Relaxed crystal structures

Tl2MgSe4 (I-4), relaxed in r2SCAN+rVV10:
{"group": "I-4", "cell": {"a": 5.843, "c": 11.843}, "sites": [["Mg", "2a", 0, 0, 0], ["Tl", "2b", 0, 0, 0.5], ["Tl", "2c", 0, 0.5, 0.25], ["Se", "8g", 0.2146, 0.2725, 0.8649]]}

BaGa2Te4 (C222), relaxed in r2SCAN+rVV10:
{"group": "C222", "cell": {"a": 5.712, "b": 14.75, "c": 5.944}, "sites": [["Ba", "2a", 0, 0, 0], ["Ga", "4k", 0.25, 0.25, 0.2668], ["Te", "4g", 0, 0.3556, 0], ["Te", "4h", 0, 0.1349, 0.5]]}

CaGa2Te4 (P-42m), relaxed in r2SCAN+rVV10:
{"group": "P-42m", "cell": {"a": 5.952, "c": 7.132}, "sites": [["Ca", "1a", 0, 0, 0], ["Ga", "2f", 0.5, 0, 0.5], ["Te", "4n", 0.2712, 0.2712, 0.2778]]}
